Relaxed structures from a DFT study of B on C's site at the threading edge (a-type) dislocation in SiC (P63mc)

They can include metastable forms and reference structures, such as a clean host or a free molecule. Learned potentials proposed many of the starting structures, and made any amorphous part.

The defect in the dipole's cell (BC239Si240, net moment 1 μB), relaxed in r2SCAN:
480
Lattice="13.9724 -16.1839 0.0157 16.7774 16.1839 -0.0009 0 0 10.0766" pbc="T T T"
Si 10.408 -11.243 0.012
Si 19.755 -5.746 0.013
Si 3.01 -3.267 0.006
Si 8.907 -3.33 0.008
Si 24.577 -3.06 0.019
Si 21.33 -2.925 0.014
Si 26.501 -0.411 0.021
Si 29.594 -0.441 0.015
Si 23.342 -0.308 0.045
Si 4.046 2.11 0.01
Si 7.652 2.097 0.02
Si 25.445 2.304 0.02
Si 28.477 2.251 0.014
Si 22.54 2.524 0.027
Si 24.177 5.052 0.008
Si 21.184 5.207 0.011
Si 16.812 13.047 0.002
Si 13.747 13.076 0.001
Si 4.809 -0.771 0.075
Si 7.115 -0.801 0.11
Si 19.141 -0.252 0.066
C 5.96 -3.471 1.85
C 16.833 2.423 1.843
C 14.833 -13.966 1.902
C 10.412 -11.259 1.896
C 13.485 -11.278 1.901
C 16.623 -11.313 1.908
C 8.993 -8.598 1.886
C 12.032 -8.61 1.895
C 15.114 -8.59 1.901
C 18.233 -8.567 1.906
C 21.334 -8.546 1.908
C 7.486 -6.007 1.877
C 10.504 -5.966 1.887
C 13.53 -5.908 1.894
C 16.621 -5.844 1.897
C 22.911 -5.779 1.906
C 19.762 -5.73 1.914
C 8.91 -3.364 1.883
C 3.024 -3.261 1.888
C 11.854 -3.226 1.893
C 14.888 -3.167 1.893
C 24.621 -3.09 1.914
C 18.024 -3.044 1.896
C 21.421 -2.991 1.907
C 7.298 -0.76 1.935
C 4.678 -0.68 1.925
C 1.836 -0.491 1.876
C 10.032 -0.546 1.881
C 12.963 -0.458 1.88
C 15.952 -0.39 1.864
C 26.536 -0.42 1.906
C 29.591 -0.444 1.9
C 23.445 -0.34 1.917
C 18.904 -0.102 1.934
C 4.101 2.099 1.897
C 7.507 2.057 1.902
C 10.782 2.211 1.888
C 28.494 2.246 1.901
C 13.885 2.296 1.873
C 25.454 2.293 1.903
C 22.533 2.47 1.927
C 19.719 2.631 1.857
C 5.819 4.813 1.893
C 8.981 4.882 1.898
C 12.109 4.969 1.885
C 15.157 5.044 1.873
C 24.179 5.022 1.884
C 18.148 5.129 1.867
C 21.181 5.155 1.877
C 10.476 7.662 1.891
C 13.565 7.698 1.884
C 16.609 7.727 1.879
C 19.65 7.702 1.878
C 22.726 7.656 1.88
C 21.202 10.221 1.875
C 18.178 10.336 1.882
C 12.06 10.381 1.889
C 15.139 10.38 1.885
C 16.819 13.034 1.888
C 13.767 13.061 1.891
Si 13.196 -14.861 2.531
Si 11.907 -12.166 2.53
Si 15.011 -12.184 2.526
Si 10.493 -9.497 2.528
Si 13.561 -9.496 2.527
Si 16.669 -9.493 2.526
Si 19.79 -9.511 2.525
Si 9 -6.86 2.524
Si 5.95 -6.812 2.523
Si 12.03 -6.84 2.525
Si 15.097 -6.785 2.524
Si 18.217 -6.711 2.527
Si 21.33 -6.684 2.53
Si 7.458 -4.291 2.515
Si 4.452 -4.245 2.516
Si 10.424 -4.213 2.521
Si 13.415 -4.12 2.521
Si 16.516 -4.031 2.521
Si 22.973 -3.959 2.538
Si 26.143 -4.013 2.536
Si 19.739 -3.843 2.541
Si 5.979 -1.77 2.51
Si 8.729 -1.62 2.519
Si 3.192 -1.5 2.534
Si 11.569 -1.439 2.516
Si 14.546 -1.374 2.507
Si 17.587 -1.252 2.504
Si 24.913 -1.306 2.538
Si 28.006 -1.347 2.535
Si 5.71 0.977 2.47
Si 9.291 1.176 2.501
Si 2.363 1.257 2.506
Si 12.446 1.316 2.505
Si 26.898 1.349 2.534
Si 15.477 1.389 2.498
Si 23.884 1.418 2.539
Si 18.361 1.606 2.485
Si 4.207 3.915 2.501
Si 7.422 3.893 2.498
Si 10.599 4.014 2.506
Si 13.688 4.086 2.506
Si 25.63 4.063 2.53
Si 16.694 4.175 2.501
Si 22.638 4.229 2.528
Si 19.674 4.324 2.509
Si 8.932 6.718 2.514
Si 12.041 6.771 2.513
Si 15.101 6.813 2.512
Si 24.228 6.762 2.525
Si 18.125 6.857 2.515
Si 21.182 6.866 2.523
Si 19.665 9.425 2.521
Si 10.487 9.48 2.517
Si 13.59 9.482 2.516
Si 16.64 9.477 2.518
Si 15.259 12.149 2.52
Si 18.269 12.085 2.521
Si 17.064 14.808 2.518
Si 21.82 -1.233 2.653
Si 21.034 1.666 2.65
B 20.192 -0.151 2.956
C 5.959 -1.858 4.327
C 13.233 -14.864 4.43
C 11.926 -12.172 4.425
C 15.027 -12.187 4.426
C 10.499 -9.507 4.419
C 13.569 -9.503 4.423
C 16.675 -9.495 4.428
C 19.792 -9.523 4.434
C 9.002 -6.873 4.408
C 12.028 -6.853 4.416
C 5.948 -6.817 4.403
C 15.092 -6.793 4.424
C 18.218 -6.716 4.434
C 21.33 -6.692 4.438
C 4.445 -4.271 4.388
C 7.458 -4.321 4.391
C 10.419 -4.24 4.404
C 13.392 -4.135 4.415
C 16.495 -4.041 4.425
C 26.168 -4.018 4.437
C 19.736 -3.823 4.447
C 8.756 -1.696 4.399
C 3.235 -1.52 4.408
C 11.529 -1.465 4.411
C 14.503 -1.392 4.404
C 28.063 -1.355 4.43
C 17.549 -1.272 4.386
C 24.994 -1.302 4.433
C 5.65 1.058 4.414
C 9.271 1.176 4.418
C 2.397 1.262 4.418
C 12.411 1.307 4.41
C 26.913 1.347 4.429
C 15.474 1.374 4.399
C 23.825 1.424 4.428
C 18.437 1.615 4.384
C 4.21 3.925 4.411
C 7.414 3.867 4.413
C 10.588 4.004 4.41
C 13.677 4.069 4.405
C 25.638 4.055 4.424
C 16.694 4.159 4.399
C 22.645 4.243 4.405
C 19.69 4.317 4.389
C 8.927 6.704 4.417
C 12.04 6.759 4.413
C 15.102 6.801 4.407
C 18.128 6.845 4.4
C 24.23 6.76 4.412
C 21.18 6.874 4.401
C 19.663 9.417 4.398
C 10.494 9.468 4.422
C 13.6 9.474 4.414
C 16.649 9.469 4.406
C 15.286 12.14 4.412
C 18.287 12.076 4.401
C 17.116 14.795 4.413
C 22.995 -3.978 4.452
C 22.083 -1.348 4.466
Si 18.976 -0.146 4.812
Si 14.861 -13.97 5.049
Si 13.501 -11.284 5.047
Si 16.631 -11.315 5.041
Si 8.998 -8.602 5.047
Si 12.037 -8.618 5.046
Si 15.116 -8.595 5.044
Si 18.236 -8.574 5.045
Si 21.334 -8.555 5.047
Si 7.484 -6.022 5.043
Si 10.499 -5.98 5.044
Si 13.521 -5.916 5.042
Si 16.613 -5.848 5.043
Si 19.763 -5.734 5.046
Si 5.957 -3.515 5.046
Si 8.9 -3.418 5.048
Si 3.049 -3.274 5.035
Si 11.826 -3.241 5.039
Si 14.854 -3.171 5.034
Si 17.989 -3.034 5.038
Si 4.793 -0.696 5.002
Si 12.911 -0.475 5.038
Si 15.925 -0.409 5.023
Si 7.504 2.017 5.037
Si 4.101 2.114 5.023
Si 10.767 2.205 5.033
Si 13.878 2.277 5.029
Si 16.875 2.402 5.039
Si 22.47 2.529 5.047
Si 19.838 2.609 5.032
Si 5.819 4.803 5.03
Si 8.975 4.861 5.025
Si 12.104 4.955 5.028
Si 15.156 5.026 5.03
Si 18.152 5.11 5.036
Si 21.177 5.169 5.041
Si 10.478 7.65 5.033
Si 13.569 7.687 5.033
Si 16.614 7.716 5.035
Si 19.647 7.701 5.039
Si 22.724 7.655 5.044
Si 21.199 10.21 5.04
Si 18.186 10.332 5.036
Si 12.073 10.375 5.037
Si 15.154 10.372 5.037
Si 16.851 13.027 5.037
Si 13.802 13.056 5.038
Si 10.427 -11.267 5.051
Si 22.918 -5.788 5.056
Si 24.65 -3.086 5.054
Si 21.445 -2.979 5.095
Si 7.272 -1.018 5.096
Si 9.967 -0.562 5.06
Si 1.913 -0.499 5.058
Si 29.654 -0.452 5.058
Si 23.529 -0.352 5.078
Si 26.601 -0.427 5.057
Si 28.518 2.24 5.053
Si 25.45 2.292 5.062
Si 24.191 5.027 5.054
C 18.994 -0.319 6.786
C 14.855 -13.967 6.943
C 10.428 -11.252 6.937
C 13.495 -11.273 6.937
C 16.623 -11.309 6.937
C 9.002 -8.58 6.927
C 12.036 -8.6 6.933
C 15.114 -8.588 6.937
C 18.234 -8.579 6.944
C 21.336 -8.554 6.946
C 7.487 -5.994 6.917
C 10.496 -5.948 6.925
C 13.522 -5.9 6.932
C 16.617 -5.849 6.94
C 19.756 -5.746 6.946
C 5.956 -3.495 6.907
C 3.042 -3.274 6.905
C 8.874 -3.348 6.913
C 11.819 -3.22 6.923
C 14.864 -3.166 6.926
C 18.008 -3.066 6.938
C 5.134 -0.78 6.875
C 6.775 -0.806 6.888
C 2.035 -0.506 6.94
C 9.811 -0.549 6.937
C 12.878 -0.468 6.925
C 15.922 -0.416 6.911
C 26.603 -0.421 6.948
C 29.678 -0.45 6.945
C 23.569 -0.338 6.95
C 4.103 2.115 6.926
C 7.589 2.089 6.934
C 10.806 2.226 6.928
C 28.524 2.245 6.941
C 13.893 2.288 6.918
C 25.494 2.296 6.944
C 16.89 2.357 6.916
C 22.603 2.547 6.903
C 19.778 2.577 6.894
C 5.83 4.794 6.931
C 8.999 4.896 6.92
C 12.119 4.979 6.92
C 15.174 5.029 6.916
C 18.168 5.119 6.912
C 24.198 5.053 6.931
C 21.182 5.185 6.909
C 10.476 7.673 6.928
C 13.572 7.701 6.923
C 16.618 7.728 6.917
C 19.648 7.719 6.913
C 22.725 7.679 6.918
C 21.198 10.23 6.913
C 18.183 10.344 6.916
C 12.059 10.392 6.931
C 15.149 10.386 6.924
C 16.848 13.036 6.921
C 13.781 13.066 6.927
C 22.887 -5.751 6.956
C 24.604 -3.07 6.952
C 21.323 -2.9 6.983
Si 4.582 -2.488 7.546
Si 19.524 -2.058 7.537
Si 17.343 0.569 7.512
Si 20.123 0.872 7.532
Si 12.292 3.187 7.55
Si 15.336 3.249 7.548
Si 18.266 3.383 7.543
Si 13.344 -13.051 7.57
Si 16.515 -13.111 7.57
Si 11.982 -10.372 7.568
Si 15.077 -10.391 7.566
Si 18.226 -10.433 7.566
Si 8.958 -10.314 7.572
Si 7.491 -7.706 7.566
Si 10.52 -7.703 7.566
Si 13.565 -7.691 7.564
Si 16.662 -7.67 7.564
Si 19.778 -7.614 7.566
Si 5.959 -5.177 7.564
Si 8.966 -5.092 7.567
Si 11.97 -5.004 7.561
Si 15.026 -4.965 7.559
Si 18.139 -4.883 7.559
Si 24.492 -4.872 7.571
Si 21.316 -4.789 7.581
Si 7.345 -2.543 7.569
Si 10.251 -2.329 7.561
Si 13.262 -2.257 7.555
Si 16.337 -2.199 7.552
Si 26.256 -2.196 7.574
Si 23.08 -2.092 7.584
Si 3.756 0.343 7.566
Si 8.093 0.337 7.584
Si 0.558 0.446 7.562
Si 11.242 0.449 7.562
Si 14.31 0.508 7.55
Si 25.161 0.528 7.591
Si 28.206 0.475 7.577
Si 22.338 0.842 7.566
Si 5.839 2.926 7.568
Si 9.133 3.089 7.554
Si 27.056 3.168 7.573
Si 24.112 3.322 7.571
Si 21.195 3.496 7.58
Si 7.391 5.77 7.552
Si 10.528 5.854 7.551
Si 13.622 5.913 7.55
Si 16.646 5.975 7.553
Si 19.658 6.006 7.561
Si 22.714 5.969 7.569
Si 21.189 8.52 7.561
Si 8.909 8.585 7.556
Si 12.025 8.592 7.554
Si 15.1 8.614 7.554
Si 18.142 8.601 7.556
Si 19.729 11.166 7.557
Si 13.635 11.285 7.556
Si 16.704 11.268 7.556
Si 18.424 13.906 7.556
Si 15.381 13.961 7.557
C 7.493 -7.693 9.444
C 5.963 -5.148 9.435
C 8.982 -5.076 9.449
C 4.524 -2.475 9.428
C 7.402 -2.502 9.434
C 3.566 0.37 9.435
C 8.289 0.376 9.44
C 11.348 0.473 9.444
C 14.393 0.53 9.439
C 17.459 0.597 9.421
C 20.402 0.891 9.442
C 12.328 3.205 9.447
C 15.369 3.273 9.429
C 18.302 3.393 9.414
C 21.2 3.538 9.434
C 13.632 5.927 9.444
C 16.657 5.983 9.436
C 19.662 6.021 9.437
C 22.718 5.982 9.442
C 21.195 8.53 9.442
C 15.097 8.622 9.446
C 18.138 8.608 9.443
C 19.715 11.171 9.446
C 16.687 11.277 9.449
C 18.374 13.917 9.447
C 14.432 -15.725 9.462
C 16.485 -13.102 9.473
C 13.307 -13.042 9.466
C 11.966 -10.364 9.461
C 15.065 -10.384 9.468
C 18.226 -10.435 9.473
C 8.943 -10.312 9.453
C 10.52 -7.696 9.454
C 13.565 -7.682 9.461
C 16.665 -7.666 9.466
C 19.777 -7.606 9.474
C 11.985 -4.989 9.456
C 15.043 -4.953 9.458
C 18.153 -4.875 9.464
C 24.478 -4.865 9.473
C 21.317 -4.79 9.481
C 10.301 -2.305 9.45
C 13.312 -2.24 9.453
C 16.385 -2.187 9.454
C 26.208 -2.189 9.474
C 19.578 -2.051 9.484
C 23.028 -2.094 9.485
C 25.029 0.545 9.48
C 28.123 0.486 9.467
C 22.036 0.852 9.452
C 5.842 2.884 9.465
C 9.163 3.105 9.461
C 27.016 3.178 9.462
C 24.072 3.315 9.456
C 7.391 5.771 9.459
C 10.537 5.866 9.454
C 8.909 8.59 9.458
C 12.022 8.601 9.452
C 13.617 11.294 9.452
C 15.332 13.969 9.451
Si 16.934 2.375 10.042
Si 14.806 -13.963 10.089
Si 13.475 -11.267 10.087
Si 16.607 -11.304 10.088
Si 8.994 -8.572 10.085
Si 12.031 -8.592 10.084
Si 15.11 -8.58 10.083
Si 18.233 -8.574 10.084
Si 21.335 -8.547 10.087
Si 7.487 -5.972 10.082
Si 10.505 -5.939 10.082
Si 13.534 -5.887 10.08
Si 16.627 -5.836 10.078
Si 22.887 -5.75 10.087
Si 5.956 -3.431 10.065
Si 11.856 -3.2 10.081
Si 14.902 -3.148 10.077
Si 18.043 -3.049 10.076
Si 1.905 -0.495 10.069
Si 9.951 -0.524 10.08
Si 12.966 -0.447 10.073
Si 16.019 -0.389 10.059
Si 10.857 2.239 10.073
Si 13.942 2.304 10.063
Si 19.816 2.578 10.07
Si 5.829 4.793 10.07
Si 9.014 4.909 10.075
Si 12.136 4.991 10.069
Si 15.188 5.044 10.065
Si 18.182 5.125 10.068
Si 10.481 7.681 10.071
Si 13.574 7.711 10.071
Si 16.619 7.733 10.073
Si 19.651 7.732 10.079
Si 22.729 7.69 10.082
Si 18.172 10.348 10.077
Si 21.203 10.25 10.079
Si 12.048 10.401 10.073
Si 15.136 10.394 10.074

The defect in the dipole's cell (BC239Si240, charge -1), relaxed in r2SCAN:
480
Lattice="13.9724 -16.1839 0.0157 16.7774 16.1839 -0.0009 0 0 10.0766" pbc="T T T"
Si 13.476 -11.266 0.012
Si 10.408 -11.244 0.014
Si 8.994 -8.574 0.009
Si 19.758 -5.742 0.019
Si 22.886 -5.747 0.017
Si 3.009 -3.267 0.007
Si 8.907 -3.33 0.007
Si 24.57 -3.055 0.031
Si 21.332 -2.918 0.038
Si 26.496 -0.409 0.03
Si 29.592 -0.44 0.018
Si 19.128 -0.244 0.047
Si 4.046 2.11 0.011
Si 7.652 2.097 0.019
Si 25.443 2.302 0.027
Si 28.475 2.251 0.017
Si 22.539 2.519 0.031
Si 24.176 5.048 0.011
Si 21.184 5.203 0.01
Si 12.044 10.405 0
Si 16.809 13.048 0.003
Si 13.742 13.079 0.005
Si 4.808 -0.771 0.076
Si 7.114 -0.802 0.109
Si 23.33 -0.309 0.07
C 5.959 -3.471 1.85
C 16.826 2.431 1.833
C 19.718 2.634 1.847
C 14.834 -13.965 1.904
C 10.412 -11.257 1.899
C 13.486 -11.277 1.903
C 16.623 -11.312 1.909
C 8.993 -8.597 1.888
C 12.033 -8.609 1.895
C 15.115 -8.589 1.901
C 18.233 -8.568 1.908
C 21.334 -8.549 1.91
C 7.486 -6.007 1.877
C 10.503 -5.965 1.887
C 13.531 -5.907 1.893
C 16.622 -5.843 1.897
C 22.912 -5.782 1.911
C 19.761 -5.733 1.918
C 8.91 -3.365 1.883
C 3.024 -3.261 1.889
C 11.853 -3.226 1.892
C 14.887 -3.166 1.89
C 24.617 -3.087 1.925
C 18.025 -3.042 1.895
C 21.417 -2.995 1.93
C 7.296 -0.762 1.934
C 4.677 -0.68 1.925
C 1.836 -0.491 1.877
C 10.03 -0.546 1.88
C 12.958 -0.456 1.876
C 15.941 -0.387 1.855
C 26.536 -0.418 1.912
C 29.592 -0.443 1.903
C 23.432 -0.334 1.942
C 18.867 -0.081 1.894
C 4.101 2.099 1.897
C 7.506 2.057 1.901
C 10.781 2.212 1.886
C 28.495 2.248 1.904
C 13.882 2.298 1.868
C 25.454 2.296 1.909
C 22.531 2.469 1.93
C 5.818 4.812 1.893
C 8.98 4.881 1.898
C 12.108 4.97 1.883
C 15.155 5.048 1.869
C 24.179 5.021 1.887
C 18.148 5.131 1.863
C 21.182 5.156 1.876
C 10.476 7.66 1.891
C 13.564 7.7 1.884
C 16.609 7.728 1.877
C 19.651 7.703 1.877
C 22.726 7.656 1.88
C 21.202 10.221 1.875
C 18.178 10.337 1.883
C 12.059 10.383 1.893
C 15.139 10.381 1.886
C 16.819 13.035 1.89
C 13.766 13.063 1.895
Si 13.194 -14.86 2.533
Si 11.907 -12.165 2.532
Si 15.011 -12.183 2.527
Si 10.493 -9.497 2.529
Si 13.562 -9.495 2.528
Si 16.67 -9.492 2.527
Si 19.79 -9.51 2.526
Si 9 -6.861 2.525
Si 5.95 -6.813 2.523
Si 12.031 -6.839 2.525
Si 15.099 -6.783 2.524
Si 18.22 -6.709 2.53
Si 21.33 -6.683 2.534
Si 7.457 -4.292 2.515
Si 4.45 -4.245 2.516
Si 10.424 -4.213 2.52
Si 13.416 -4.118 2.52
Si 16.521 -4.027 2.521
Si 26.136 -4.007 2.544
Si 5.978 -1.771 2.51
Si 8.728 -1.62 2.518
Si 3.191 -1.499 2.534
Si 11.568 -1.438 2.514
Si 14.544 -1.372 2.502
Si 28.002 -1.345 2.541
Si 17.583 -1.247 2.493
Si 5.709 0.977 2.47
Si 9.292 1.177 2.5
Si 2.362 1.258 2.507
Si 12.447 1.317 2.502
Si 26.895 1.35 2.539
Si 15.477 1.391 2.491
Si 18.356 1.612 2.47
Si 4.207 3.915 2.501
Si 7.422 3.894 2.498
Si 10.599 4.015 2.504
Si 13.688 4.087 2.502
Si 25.63 4.062 2.534
Si 16.692 4.177 2.495
Si 22.636 4.222 2.531
Si 19.675 4.32 2.505
Si 8.932 6.719 2.515
Si 12.04 6.771 2.512
Si 15.1 6.815 2.51
Si 24.227 6.759 2.526
Si 18.124 6.856 2.513
Si 21.182 6.863 2.523
Si 19.665 9.424 2.52
Si 10.485 9.481 2.52
Si 13.587 9.485 2.518
Si 16.638 9.478 2.518
Si 18.268 12.085 2.522
Si 15.256 12.151 2.522
Si 17.063 14.809 2.52
Si 22.965 -3.956 2.554
Si 19.748 -3.839 2.554
Si 24.901 -1.299 2.558
Si 23.88 1.414 2.553
Si 21.027 1.643 2.632
Si 21.783 -1.226 2.747
B 20.141 -0.169 2.899
C 5.96 -1.859 4.327
C 13.235 -14.862 4.433
C 11.928 -12.17 4.428
C 15.027 -12.186 4.427
C 10.5 -9.505 4.421
C 13.569 -9.502 4.424
C 16.675 -9.495 4.429
C 19.791 -9.525 4.435
C 9.002 -6.873 4.408
C 12.028 -6.852 4.416
C 5.948 -6.818 4.403
C 15.092 -6.792 4.425
C 18.218 -6.717 4.436
C 21.327 -6.698 4.442
C 4.445 -4.271 4.388
C 7.458 -4.321 4.391
C 10.418 -4.239 4.403
C 13.391 -4.134 4.414
C 16.493 -4.04 4.425
C 26.163 -4.014 4.444
C 8.755 -1.696 4.398
C 3.236 -1.52 4.409
C 11.528 -1.464 4.409
C 14.502 -1.391 4.399
C 28.074 -1.353 4.436
C 17.545 -1.273 4.376
C 25.02 -1.288 4.445
C 5.65 1.057 4.414
C 9.271 1.177 4.417
C 2.397 1.263 4.419
C 12.41 1.307 4.407
C 15.473 1.375 4.392
C 23.839 1.424 4.438
C 26.92 1.351 4.434
C 18.436 1.614 4.372
C 4.21 3.924 4.412
C 7.414 3.866 4.412
C 10.588 4.003 4.409
C 13.678 4.069 4.401
C 25.642 4.059 4.428
C 16.693 4.161 4.393
C 22.646 4.239 4.407
C 19.69 4.315 4.384
C 8.927 6.703 4.418
C 12.041 6.756 4.412
C 15.102 6.803 4.405
C 18.128 6.845 4.398
C 24.23 6.759 4.413
C 21.181 6.872 4.4
C 19.663 9.417 4.398
C 10.498 9.46 4.425
C 13.599 9.476 4.415
C 16.649 9.47 4.406
C 15.285 12.141 4.414
C 18.287 12.076 4.402
C 17.119 14.796 4.416
C 22.993 -4.005 4.461
C 19.735 -3.823 4.457
C 22.086 -1.322 4.544
Si 19.005 -0.159 4.77
Si 13.5 -11.284 5.048
Si 16.63 -11.314 5.042
Si 8.997 -8.604 5.048
Si 12.037 -8.617 5.046
Si 15.117 -8.594 5.044
Si 18.236 -8.57 5.046
Si 21.333 -8.552 5.048
Si 7.484 -6.023 5.043
Si 10.499 -5.98 5.043
Si 13.522 -5.915 5.042
Si 16.615 -5.846 5.043
Si 19.766 -5.721 5.047
Si 5.956 -3.515 5.046
Si 8.9 -3.418 5.047
Si 3.048 -3.275 5.035
Si 11.827 -3.241 5.037
Si 14.857 -3.17 5.031
Si 17.998 -3.034 5.033
Si 4.793 -0.696 5.002
Si 12.913 -0.475 5.034
Si 15.932 -0.412 5.014
Si 7.506 2.018 5.037
Si 4.099 2.114 5.023
Si 10.769 2.206 5.03
Si 13.881 2.277 5.023
Si 16.88 2.4 5.029
Si 22.473 2.512 5.046
Si 19.845 2.599 5.018
Si 5.819 4.804 5.03
Si 8.975 4.862 5.024
Si 12.106 4.955 5.026
Si 15.158 5.026 5.025
Si 18.155 5.107 5.03
Si 21.178 5.163 5.039
Si 10.48 7.649 5.033
Si 13.569 7.689 5.032
Si 16.614 7.715 5.033
Si 19.647 7.699 5.037
Si 22.723 7.653 5.044
Si 21.198 10.209 5.04
Si 18.185 10.331 5.036
Si 12.069 10.38 5.039
Si 15.152 10.373 5.037
Si 16.849 13.028 5.039
Si 13.797 13.059 5.04
Si 14.86 -13.97 5.051
Si 10.426 -11.267 5.053
Si 22.918 -5.793 5.058
Si 24.629 -3.07 5.053
Si 21.489 -2.933 5.109
Si 7.272 -1.017 5.096
Si 9.967 -0.562 5.058
Si 1.913 -0.499 5.059
Si 29.655 -0.453 5.061
Si 23.51 -0.383 5.084
Si 26.605 -0.427 5.06
Si 28.516 2.24 5.056
Si 25.447 2.289 5.064
Si 24.19 5.022 5.055
C 18.998 -0.321 6.769
C 14.856 -13.966 6.945
C 10.429 -11.251 6.939
C 13.496 -11.272 6.939
C 16.623 -11.308 6.938
C 9.002 -8.58 6.928
C 12.036 -8.599 6.934
C 15.115 -8.587 6.938
C 18.235 -8.579 6.945
C 21.336 -8.556 6.948
C 7.487 -5.994 6.918
C 10.496 -5.947 6.925
C 13.523 -5.899 6.932
C 16.617 -5.848 6.941
C 19.758 -5.746 6.95
C 5.955 -3.495 6.907
C 3.042 -3.274 6.905
C 8.873 -3.348 6.913
C 11.819 -3.219 6.922
C 14.865 -3.165 6.924
C 18.009 -3.065 6.936
C 5.134 -0.78 6.875
C 6.775 -0.807 6.888
C 2.036 -0.505 6.941
C 9.81 -0.549 6.936
C 12.877 -0.467 6.921
C 15.921 -0.416 6.902
C 29.681 -0.448 6.949
C 4.103 2.115 6.926
C 7.59 2.088 6.933
C 10.806 2.226 6.925
C 28.527 2.246 6.945
C 13.893 2.289 6.912
C 25.497 2.297 6.949
C 16.889 2.359 6.906
C 22.604 2.544 6.905
C 19.779 2.575 6.884
C 5.83 4.794 6.931
C 9 4.895 6.92
C 12.119 4.978 6.918
C 15.174 5.031 6.912
C 18.168 5.119 6.907
C 24.198 5.052 6.933
C 21.182 5.184 6.908
C 10.477 7.671 6.929
C 13.572 7.702 6.923
C 16.617 7.728 6.916
C 19.647 7.719 6.912
C 22.725 7.678 6.919
C 21.198 10.23 6.913
C 18.183 10.344 6.916
C 12.058 10.393 6.934
C 15.148 10.387 6.925
C 16.847 13.037 6.922
C 13.781 13.067 6.931
C 22.888 -5.756 6.962
C 24.602 -3.068 6.957
C 21.33 -2.908 7.001
C 26.609 -0.418 6.955
C 23.583 -0.337 6.967
Si 4.581 -2.488 7.546
Si 16.343 -2.198 7.547
Si 19.537 -2.059 7.531
Si 14.314 0.508 7.544
Si 17.349 0.567 7.494
Si 20.129 0.866 7.519
Si 12.294 3.187 7.546
Si 15.338 3.249 7.541
Si 18.269 3.379 7.533
Si 10.528 5.855 7.55
Si 13.622 5.914 7.548
Si 16.647 5.974 7.549
Si 13.343 -13.051 7.572
Si 16.514 -13.11 7.571
Si 11.982 -10.371 7.57
Si 15.077 -10.39 7.567
Si 18.227 -10.43 7.567
Si 8.957 -10.316 7.573
Si 7.49 -7.708 7.566
Si 10.52 -7.704 7.566
Si 13.566 -7.69 7.564
Si 16.663 -7.668 7.564
Si 19.779 -7.61 7.568
Si 5.959 -5.178 7.564
Si 8.966 -5.093 7.567
Si 11.971 -5.004 7.56
Si 15.029 -4.963 7.558
Si 18.143 -4.879 7.559
Si 24.488 -4.868 7.574
Si 21.32 -4.781 7.588
Si 7.345 -2.543 7.568
Si 10.252 -2.329 7.56
Si 13.265 -2.256 7.553
Si 26.25 -2.193 7.577
Si 23.079 -2.086 7.591
Si 3.755 0.343 7.567
Si 8.094 0.337 7.583
Si 0.557 0.446 7.564
Si 11.244 0.45 7.56
Si 25.159 0.525 7.6
Si 28.205 0.475 7.581
Si 22.341 0.834 7.566
Si 5.839 2.927 7.568
Si 9.133 3.09 7.552
Si 27.054 3.167 7.576
Si 24.111 3.316 7.573
Si 21.196 3.49 7.576
Si 7.391 5.772 7.552
Si 19.658 6.003 7.558
Si 22.714 5.965 7.569
Si 21.189 8.518 7.56
Si 8.91 8.588 7.558
Si 12.023 8.594 7.555
Si 15.099 8.615 7.554
Si 18.141 8.6 7.555
Si 19.728 11.166 7.557
Si 13.632 11.288 7.558
Si 16.702 11.268 7.556
Si 18.422 13.906 7.557
Si 15.377 13.962 7.559
C 7.493 -7.693 9.445
C 5.963 -5.148 9.435
C 8.982 -5.076 9.449
C 4.524 -2.475 9.429
C 7.402 -2.503 9.434
C 10.3 -2.305 9.449
C 16.384 -2.185 9.45
C 3.566 0.369 9.435
C 8.288 0.375 9.439
C 11.345 0.473 9.441
C 14.389 0.532 9.433
C 17.449 0.601 9.401
C 20.398 0.893 9.433
C 12.326 3.206 9.444
C 15.366 3.276 9.422
C 18.3 3.395 9.406
C 21.2 3.537 9.431
C 13.631 5.929 9.442
C 16.656 5.985 9.433
C 19.662 6.021 9.435
C 22.718 5.982 9.442
C 21.195 8.53 9.441
C 15.096 8.624 9.446
C 18.138 8.608 9.442
C 19.715 11.171 9.446
C 18.374 13.917 9.448
C 14.433 -15.724 9.463
C 16.485 -13.102 9.474
C 13.308 -13.04 9.468
C 11.967 -10.363 9.463
C 15.066 -10.383 9.469
C 18.226 -10.435 9.474
C 8.943 -10.312 9.455
C 10.52 -7.696 9.454
C 13.566 -7.681 9.462
C 16.666 -7.665 9.467
C 19.777 -7.607 9.476
C 11.985 -4.989 9.456
C 15.043 -4.952 9.458
C 18.154 -4.874 9.465
C 24.476 -4.863 9.477
C 21.318 -4.789 9.491
C 13.311 -2.24 9.45
C 26.206 -2.188 9.479
C 23.027 -2.092 9.499
C 19.576 -2.046 9.483
C 25.029 0.547 9.491
C 28.124 0.489 9.471
C 22.032 0.851 9.456
C 5.842 2.883 9.465
C 9.162 3.105 9.46
C 27.017 3.18 9.466
C 24.071 3.315 9.458
C 7.391 5.769 9.459
C 10.536 5.865 9.454
C 8.908 8.588 9.46
C 12.021 8.602 9.454
C 13.616 11.295 9.455
C 16.687 11.278 9.45
C 15.332 13.97 9.454
Si 16.933 2.375 10.032
Si 14.806 -13.962 10.09
Si 16.608 -11.303 10.088
Si 12.032 -8.591 10.085
Si 15.112 -8.579 10.084
Si 18.235 -8.571 10.086
Si 21.335 -8.545 10.088
Si 7.487 -5.973 10.082
Si 10.505 -5.939 10.082
Si 13.536 -5.885 10.08
Si 16.631 -5.833 10.079
Si 5.956 -3.432 10.064
Si 11.857 -3.199 10.08
Si 14.904 -3.145 10.075
Si 18.048 -3.044 10.076
Si 1.903 -0.494 10.071
Si 9.95 -0.524 10.078
Si 12.965 -0.446 10.069
Si 16.019 -0.386 10.05
Si 10.857 2.239 10.071
Si 13.942 2.305 10.058
Si 19.814 2.576 10.064
Si 5.83 4.794 10.07
Si 9.013 4.909 10.074
Si 12.135 4.992 10.067
Si 15.188 5.044 10.06
Si 18.182 5.123 10.064
Si 10.479 7.683 10.072
Si 13.571 7.713 10.07
Si 16.618 7.733 10.071
Si 19.65 7.73 10.078
Si 22.728 7.688 10.082
Si 21.202 10.249 10.079
Si 18.171 10.348 10.078
Si 15.133 10.395 10.076
